Relaxed point defects in CuCd2AlS4 (Pmn21)

Each is one defect in a periodic cell, named by the atoms that it adds and removes. Nearby atoms may have rearranged, and its site needn't be the most stable one. Unless it was free, the lattice is the bulk crystal's, which may come from another functional.

Cd in place of one Cu atom (Al20Cd41Cu19S80, charge +1), relaxed in r2SCAN:
160
Lattice="-15.607 0 0 -7.8035 -6.8515 12.9535 -7.8035 13.7029 6.4768" pbc="T T T"
Cu -11.703 -1.085 3.231
Al -7.803 -1.148 3.227
Cu -3.904 -1.085 3.23
Cd -9.724 2.231 3.204
Cd -5.884 2.232 3.204
Al -15.606 5.723 3.246
Al -7.803 5.708 3.234
Cu -11.694 5.787 3.239
Cu -3.912 5.787 3.239
Al -15.607 -1.193 3.289
Cd -17.577 2.259 3.308
Cd -13.638 2.259 3.31
S -17.532 4.715 3.906
S -13.68 4.715 3.908
S -9.724 4.684 3.89
S -5.882 4.684 3.891
S -15.607 0.9 4.129
S -7.803 0.9 4.168
S -11.68 0.991 4.227
S -3.928 0.991 4.226
S -15.606 7.775 4.165
S -7.803 7.763 4.167
S -19.508 7.869 4.217
S -11.706 7.869 4.217
Cd -9.774 -2.211 6.412
Cd -5.833 -2.211 6.413
Cu -15.609 1.07 6.447
Cd -9.768 4.623 6.436
Cd -5.838 4.623 6.437
Cd -21.359 11.406 6.393
Cd -9.854 11.405 6.392
Cd -17.562 11.469 6.432
Cd -13.65 11.47 6.433
Cd -17.58 -2.231 6.455
Cd -13.633 -2.23 6.456
Al -19.519 1.145 6.482
Al -11.698 1.145 6.482
Cu -7.805 1.076 6.468
Cd -17.575 4.629 6.457
Cd -13.638 4.629 6.459
Cu -15.608 7.936 6.465
Cu -7.805 7.913 6.468
Al -19.501 7.984 6.47
Al -11.716 7.984 6.47
S -17.586 2.163 7.112
S -13.631 2.162 7.112
S -9.78 2.168 7.131
S -5.831 2.168 7.131
S -21.429 8.992 7.132
S -17.589 9.02 7.126
S -13.628 9.02 7.126
S -9.788 8.992 7.133
S -7.803 -1.01 7.446
S -19.513 -0.909 7.408
S -11.699 -0.909 7.408
S -19.514 5.937 7.406
S -11.699 5.937 7.406
S -19.509 12.799 7.403
S -11.703 12.799 7.402
S -15.607 -1.008 7.45
S -7.803 5.838 7.459
S -15.607 5.855 7.451
S -23.41 12.486 7.489
S -15.607 12.697 7.451
Cd -21.395 -4.575 9.612
Cd -9.82 -4.575 9.612
Cd -17.529 -4.629 9.663
Cd -13.685 -4.627 9.663
Cu -19.498 -1.067 9.707
Al -15.606 -1.145 9.703
Cu -11.715 -1.067 9.707
Al -7.803 -1.127 9.692
Cd -21.475 2.231 9.674
Cd -17.536 2.22 9.661
Cd -13.677 2.221 9.661
Cd -9.739 2.23 9.674
Al -23.41 5.701 9.711
Al -15.606 5.705 9.702
Cu -19.512 5.77 9.706
Cu -11.701 5.77 9.706
Cd -21.476 9.063 9.678
Cd -17.539 9.07 9.669
Cd -13.675 9.071 9.669
Cd -9.737 9.062 9.679
S -17.529 4.679 10.344
S -13.683 4.678 10.344
S -21.487 -2.152 10.359
S -17.528 -2.173 10.358
S -13.685 -2.173 10.359
S -9.725 -2.153 10.358
S -21.488 4.683 10.366
S -9.725 4.683 10.366
S -25.345 11.521 10.383
S -21.475 11.521 10.384
S -17.527 11.529 10.352
S -13.686 11.529 10.352
S -23.41 0.912 10.641
S -15.606 0.906 10.634
S -23.41 7.756 10.644
S -15.607 7.757 10.636
S -19.506 1.014 10.692
S -11.709 1.014 10.692
S -19.506 7.853 10.687
S -11.708 7.853 10.687
Cu -15.608 -5.785 12.934
Al -19.431 -5.712 12.94
Al -11.783 -5.712 12.939
Cd -17.559 -2.211 12.9
Cd -13.653 -2.211 12.901
Cd -21.417 -2.1 12.883
Cd -9.795 -2.1 12.882
Cu -23.412 1.088 12.943
Cu -15.608 1.083 12.934
Al -19.5 1.169 12.943
Al -11.717 1.169 12.943
Cd -25.373 4.631 12.907
Cd -21.447 4.631 12.908
Cd -17.587 4.629 12.88
Cd -13.626 4.63 12.882
Cu -23.412 7.925 12.944
Cu -15.609 7.929 12.932
Al -19.516 7.994 12.934
Al -11.7 7.994 12.934
Cd -23.411 -5.751 12.978
S -17.55 -4.669 13.607
S -13.666 -4.67 13.607
S -25.395 2.175 13.6
S -21.429 2.175 13.6
S -17.579 2.185 13.593
S -13.638 2.184 13.594
S -25.391 9.016 13.599
S -21.433 9.016 13.599
S -17.591 9.028 13.569
S -13.626 9.027 13.57
S -21.268 -4.563 13.68
S -9.947 -4.563 13.679
S -23.41 -0.994 13.943
S -15.607 -0.992 13.935
S -19.475 -0.88 13.892
S -11.737 -0.88 13.892
S -23.41 5.845 13.934
S -15.607 5.834 13.895
S -19.508 5.944 13.87
S -11.705 5.944 13.87
Cd -25.346 2.233 16.143
Cd -21.475 2.234 16.143
Cd -17.54 2.208 16.132
Cd -13.673 2.209 16.132
Al -15.607 5.659 16.129
Al -23.41 5.704 16.182
Cu -27.303 5.778 16.168
Cu -19.518 5.778 16.168
S -25.333 4.687 16.842
S -21.486 4.687 16.843
S -17.534 4.683 16.817
S -13.679 4.684 16.817
S -15.607 7.787 16.932
S -23.41 7.757 17.116
S -27.311 7.856 17.171
S -19.511 7.856 17.171

One Cu vacancy (Al20Cd40Cu19S80, charge -1), relaxed in r2SCAN:
159
Lattice="-15.607 0 0 -7.8035 -6.8515 12.9535 -7.8035 13.7029 6.4768" pbc="T T T"
Cd -17.531 2.196 3.129
Cd -13.683 2.196 3.13
Al -15.606 -1.154 3.198
Cu -11.701 -1.07 3.218
Al -7.803 -1.146 3.229
Cu -3.905 -1.07 3.218
Cd -9.744 2.223 3.184
Cd -5.864 2.224 3.184
Al -15.606 5.69 3.216
Al -7.803 5.713 3.228
Cu -11.712 5.772 3.226
Cu -3.894 5.772 3.226
S -17.525 4.666 3.876
S -13.688 4.665 3.877
S -9.724 4.685 3.883
S -5.882 4.685 3.884
S -15.607 0.902 4.16
S -7.803 0.91 4.159
S -11.706 1.012 4.214
S -3.901 1.013 4.214
S -15.606 7.749 4.152
S -7.803 7.765 4.16
S -19.512 7.859 4.212
S -11.703 7.859 4.212
Cd -17.573 -2.216 6.421
Cd -13.64 -2.216 6.422
Cd -9.77 -2.235 6.442
Cd -5.836 -2.234 6.442
Cd -17.574 4.629 6.412
Cd -13.639 4.629 6.413
Cd -9.771 4.634 6.427
Cd -5.836 4.634 6.428
Cd -21.491 11.547 6.444
Cd -17.586 11.481 6.426
Cd -13.626 11.482 6.427
Cd -9.721 11.547 6.442
Al -19.511 1.147 6.46
Cu -15.609 1.078 6.454
Al -11.706 1.147 6.46
Cu -7.805 1.077 6.463
Cu -15.608 7.924 6.455
Cu -7.805 7.948 6.465
Al -19.517 8.01 6.465
Al -11.699 8.01 6.464
S -17.59 2.173 7.119
S -13.627 2.172 7.118
S -9.785 2.176 7.121
S -5.825 2.176 7.121
S -21.427 9.05 7.111
S -17.586 9.02 7.118
S -13.63 9.02 7.118
S -9.789 9.05 7.11
S -19.509 -0.903 7.401
S -11.704 -0.904 7.401
S -15.607 5.841 7.449
S -7.804 5.856 7.448
S -19.506 5.95 7.393
S -11.707 5.95 7.393
S -19.494 12.802 7.395
S -11.717 12.803 7.395
S -15.607 -1.002 7.456
S -7.803 -1.005 7.453
S -15.607 12.681 7.452
S -23.41 12.757 7.47
Cd -21.522 -4.672 9.717
Cd -9.693 -4.672 9.718
Cd -17.547 -4.622 9.667
Cd -13.668 -4.62 9.667
Al -7.803 -1.165 9.71
Cu -19.515 -1.078 9.705
Al -15.607 -1.142 9.707
Cu -11.699 -1.078 9.705
Cd -21.481 2.221 9.667
Cd -17.544 2.227 9.661
Cd -13.67 2.228 9.661
Cd -9.733 2.219 9.667
Al -23.41 5.713 9.7
Al -15.606 5.708 9.702
Cu -19.511 5.781 9.697
Cu -11.702 5.781 9.697
Cd -21.473 9.088 9.653
Cd -17.544 9.08 9.665
Cd -13.67 9.081 9.665
Cd -9.741 9.087 9.653
S -21.487 -2.18 10.357
S -17.527 -2.162 10.365
S -13.686 -2.162 10.366
S -9.726 -2.18 10.357
S -21.49 4.683 10.357
S -17.53 4.686 10.356
S -13.682 4.686 10.356
S -9.722 4.683 10.356
S -25.339 11.532 10.361
S -21.481 11.533 10.362
S -17.526 11.534 10.368
S -13.686 11.534 10.369
S -23.41 0.9 10.634
S -15.606 0.917 10.636
S -23.41 7.767 10.628
S -15.606 7.763 10.633
S -19.509 1.011 10.689
S -11.706 1.011 10.689
S -19.512 7.863 10.69
S -11.703 7.862 10.69
Cu -15.608 -5.798 12.927
Cd -21.432 -2.262 12.916
Cd -9.782 -2.26 12.914
Cd -17.578 -2.224 12.916
Cd -13.636 -2.223 12.917
Cu -23.412 1.069 12.939
Al -19.508 1.148 12.944
Cu -15.608 1.086 12.939
Al -11.708 1.149 12.943
Cd -25.382 4.632 12.906
Cd -21.438 4.632 12.906
Cd -17.578 4.633 12.905
Cd -13.636 4.634 12.906
Cu -23.412 7.933 12.933
Cu -15.609 7.933 12.94
Al -19.507 8.008 12.946
Al -11.71 8.008 12.947
Al -19.478 -5.678 12.958
Al -11.738 -5.677 12.958
S -21.359 -4.673 13.588
S -17.537 -4.677 13.597
S -13.68 -4.677 13.598
S -9.86 -4.67 13.587
S -25.391 2.173 13.594
S -21.433 2.173 13.593
S -17.59 2.177 13.599
S -13.627 2.178 13.599
S -25.39 9.029 13.596
S -21.434 9.028 13.596
S -17.591 9.019 13.618
S -13.627 9.019 13.618
S -23.41 -1.017 13.92
S -15.607 -0.995 13.931
S -19.508 -0.898 13.876
S -11.705 -0.897 13.876
S -23.41 5.848 13.92
S -15.607 5.839 13.908
S -19.51 5.952 13.878
S -11.703 5.952 13.879
Cd -25.344 2.218 16.143
Cd -21.477 2.219 16.143
Cd -17.541 2.244 16.153
Cd -13.674 2.245 16.152
Al -23.41 5.703 16.176
Al -15.607 5.738 16.174
Cu -27.313 5.78 16.188
Cu -19.507 5.78 16.188
S -25.328 4.676 16.831
S -21.492 4.676 16.832
S -17.527 4.688 16.836
S -13.686 4.688 16.837
S -23.41 7.756 17.103
S -15.607 7.724 17.16
S -27.293 7.865 17.172
S -19.529 7.865 17.172

Cu in place of one Cd atom (Al20Cd39Cu21S80, charge -1), relaxed in r2SCAN:
160
Lattice="-15.607 0 0 -7.8035 -6.8515 12.9535 -7.8035 13.7029 6.4768" pbc="T T T"
Al -15.573 -1.069 3.241
Al -7.809 -1.13 3.232
Cu -3.894 -1.061 3.229
Cd -17.433 2.2 3.209
Cu -13.688 2.219 3.172
Cd -9.844 2.203 3.216
Cd -5.869 2.221 3.195
Al -15.561 5.636 3.224
Cu -11.794 5.708 3.234
Al -7.815 5.696 3.226
Cu -3.898 5.773 3.223
Cu -11.722 -0.982 3.263
S -13.708 4.492 3.811
S -17.53 4.674 3.868
S -9.735 4.684 3.874
S -5.884 4.685 3.88
S -7.827 0.927 4.147
S -15.442 0.992 4.095
S -3.877 1.031 4.203
S -11.878 1.118 4.165
S -15.589 7.713 4.157
S -11.714 7.816 4.209
S -7.806 7.757 4.156
S -19.507 7.859 4.214
Cd -13.649 4.596 6.319
Cd -17.568 -2.211 6.425
Cd -13.644 -2.205 6.42
Cd -9.778 -2.207 6.431
Cd -5.836 -2.219 6.433
Cu -15.599 1.08 6.388
Al -11.742 1.161 6.399
Cd -17.559 4.624 6.406
Cd -9.788 4.623 6.413
Cd -5.838 4.629 6.425
Cd -17.587 11.487 6.433
Cd -13.636 11.478 6.43
Cd -9.764 11.477 6.439
Al -19.505 1.148 6.453
Cu -7.812 1.077 6.453
Cu -15.606 7.914 6.459
Cu -7.808 7.926 6.462
Al -19.509 7.996 6.468
Al -11.714 7.979 6.462
Cd -21.437 11.496 6.452
S -17.577 2.162 7.107
S -13.639 2.174 7.141
S -9.802 2.165 7.097
S -5.825 2.169 7.115
S -21.432 9.021 7.121
S -17.585 9.02 7.12
S -13.63 9.019 7.12
S -9.795 9.014 7.122
S -15.609 -0.986 7.448
S -19.509 -0.904 7.402
S -11.711 -0.888 7.381
S -15.589 5.828 7.445
S -7.814 5.838 7.448
S -19.501 5.937 7.392
S -11.736 5.925 7.386
S -19.5 12.796 7.419
S -11.705 12.797 7.398
S -7.801 -1.004 7.46
S -23.417 12.695 7.454
S -15.605 12.692 7.451
Cd -17.537 2.224 9.65
Cd -9.749 2.22 9.636
Cd -21.479 -4.619 9.684
Cd -17.563 -4.63 9.689
Cd -13.676 -4.624 9.669
Cd -9.727 -4.627 9.68
Cu -19.519 -1.083 9.711
Al -15.611 -1.139 9.7
Cu -11.705 -1.067 9.684
Al -7.799 -1.15 9.717
Cd -21.478 2.223 9.661
Cd -13.67 2.235 9.66
Al -23.417 5.709 9.701
Al -15.603 5.709 9.695
Cu -19.506 5.779 9.699
Cu -11.712 5.783 9.691
Cd -21.481 9.096 9.671
Cd -17.545 9.105 9.67
Cd -13.672 9.085 9.667
Cd -9.733 9.113 9.67
S -21.494 -2.171 10.397
S -17.527 -2.167 10.369
S -13.685 -2.164 10.355
S -9.73 -2.164 10.365
S -21.492 4.686 10.358
S -17.524 4.683 10.361
S -13.687 4.693 10.379
S -9.731 4.681 10.358
S -21.48 11.542 10.36
S -13.686 11.544 10.363
S -25.308 11.571 10.362
S -17.542 11.564 10.362
S -23.419 0.916 10.63
S -15.606 0.914 10.64
S -23.416 7.765 10.633
S -15.611 7.768 10.63
S -19.508 1.012 10.683
S -11.707 1.011 10.692
S -19.509 7.866 10.688
S -11.698 7.87 10.689
Cu -15.614 -5.774 12.943
Al -11.699 -5.698 12.948
Cd -17.594 -2.236 12.926
Cd -13.641 -2.223 12.905
Cd -9.755 -2.233 12.922
Cu -23.412 1.075 12.937
Al -19.517 1.135 12.94
Cu -15.612 1.078 12.944
Al -11.706 1.147 12.943
Cd -25.384 4.628 12.907
Cd -21.441 4.628 12.906
Cd -17.573 4.625 12.908
Cd -13.64 4.637 12.921
Cu -23.415 7.935 12.939
Cu -15.61 7.933 12.937
Al -19.51 8.007 12.943
Al -11.705 8.007 12.945
Cu -23.352 -5.747 12.983
Al -19.555 -5.679 13.005
Cd -21.449 -2.329 12.974
S -17.59 -4.689 13.613
S -13.628 -4.68 13.597
S -9.779 -4.688 13.602
S -25.393 2.171 13.604
S -21.433 2.173 13.599
S -17.596 2.168 13.604
S -13.628 2.173 13.604
S -25.394 9.032 13.61
S -21.433 9.031 13.598
S -17.589 9.032 13.603
S -13.629 9.025 13.605
S -21.427 -4.705 13.792
S -23.398 -1.006 13.921
S -15.612 -1.009 13.925
S -19.527 -0.91 13.875
S -11.703 -0.907 13.872
S -23.412 5.847 13.927
S -15.612 5.852 13.939
S -19.508 5.95 13.875
S -11.702 5.956 13.889
Cd -21.477 2.203 16.149
Cd -25.318 2.197 16.155
Cd -17.56 2.209 16.153
Cd -13.674 2.227 16.151
Al -23.411 5.7 16.182
Al -15.608 5.712 16.196
Cu -27.312 5.792 16.201
Cu -19.509 5.774 16.181
S -25.33 4.671 16.835
S -21.489 4.671 16.834
S -17.529 4.675 16.841
S -13.686 4.684 16.848
S -23.414 7.756 17.113
S -15.604 7.76 17.142
S -27.329 7.87 17.208
S -19.51 7.862 17.166
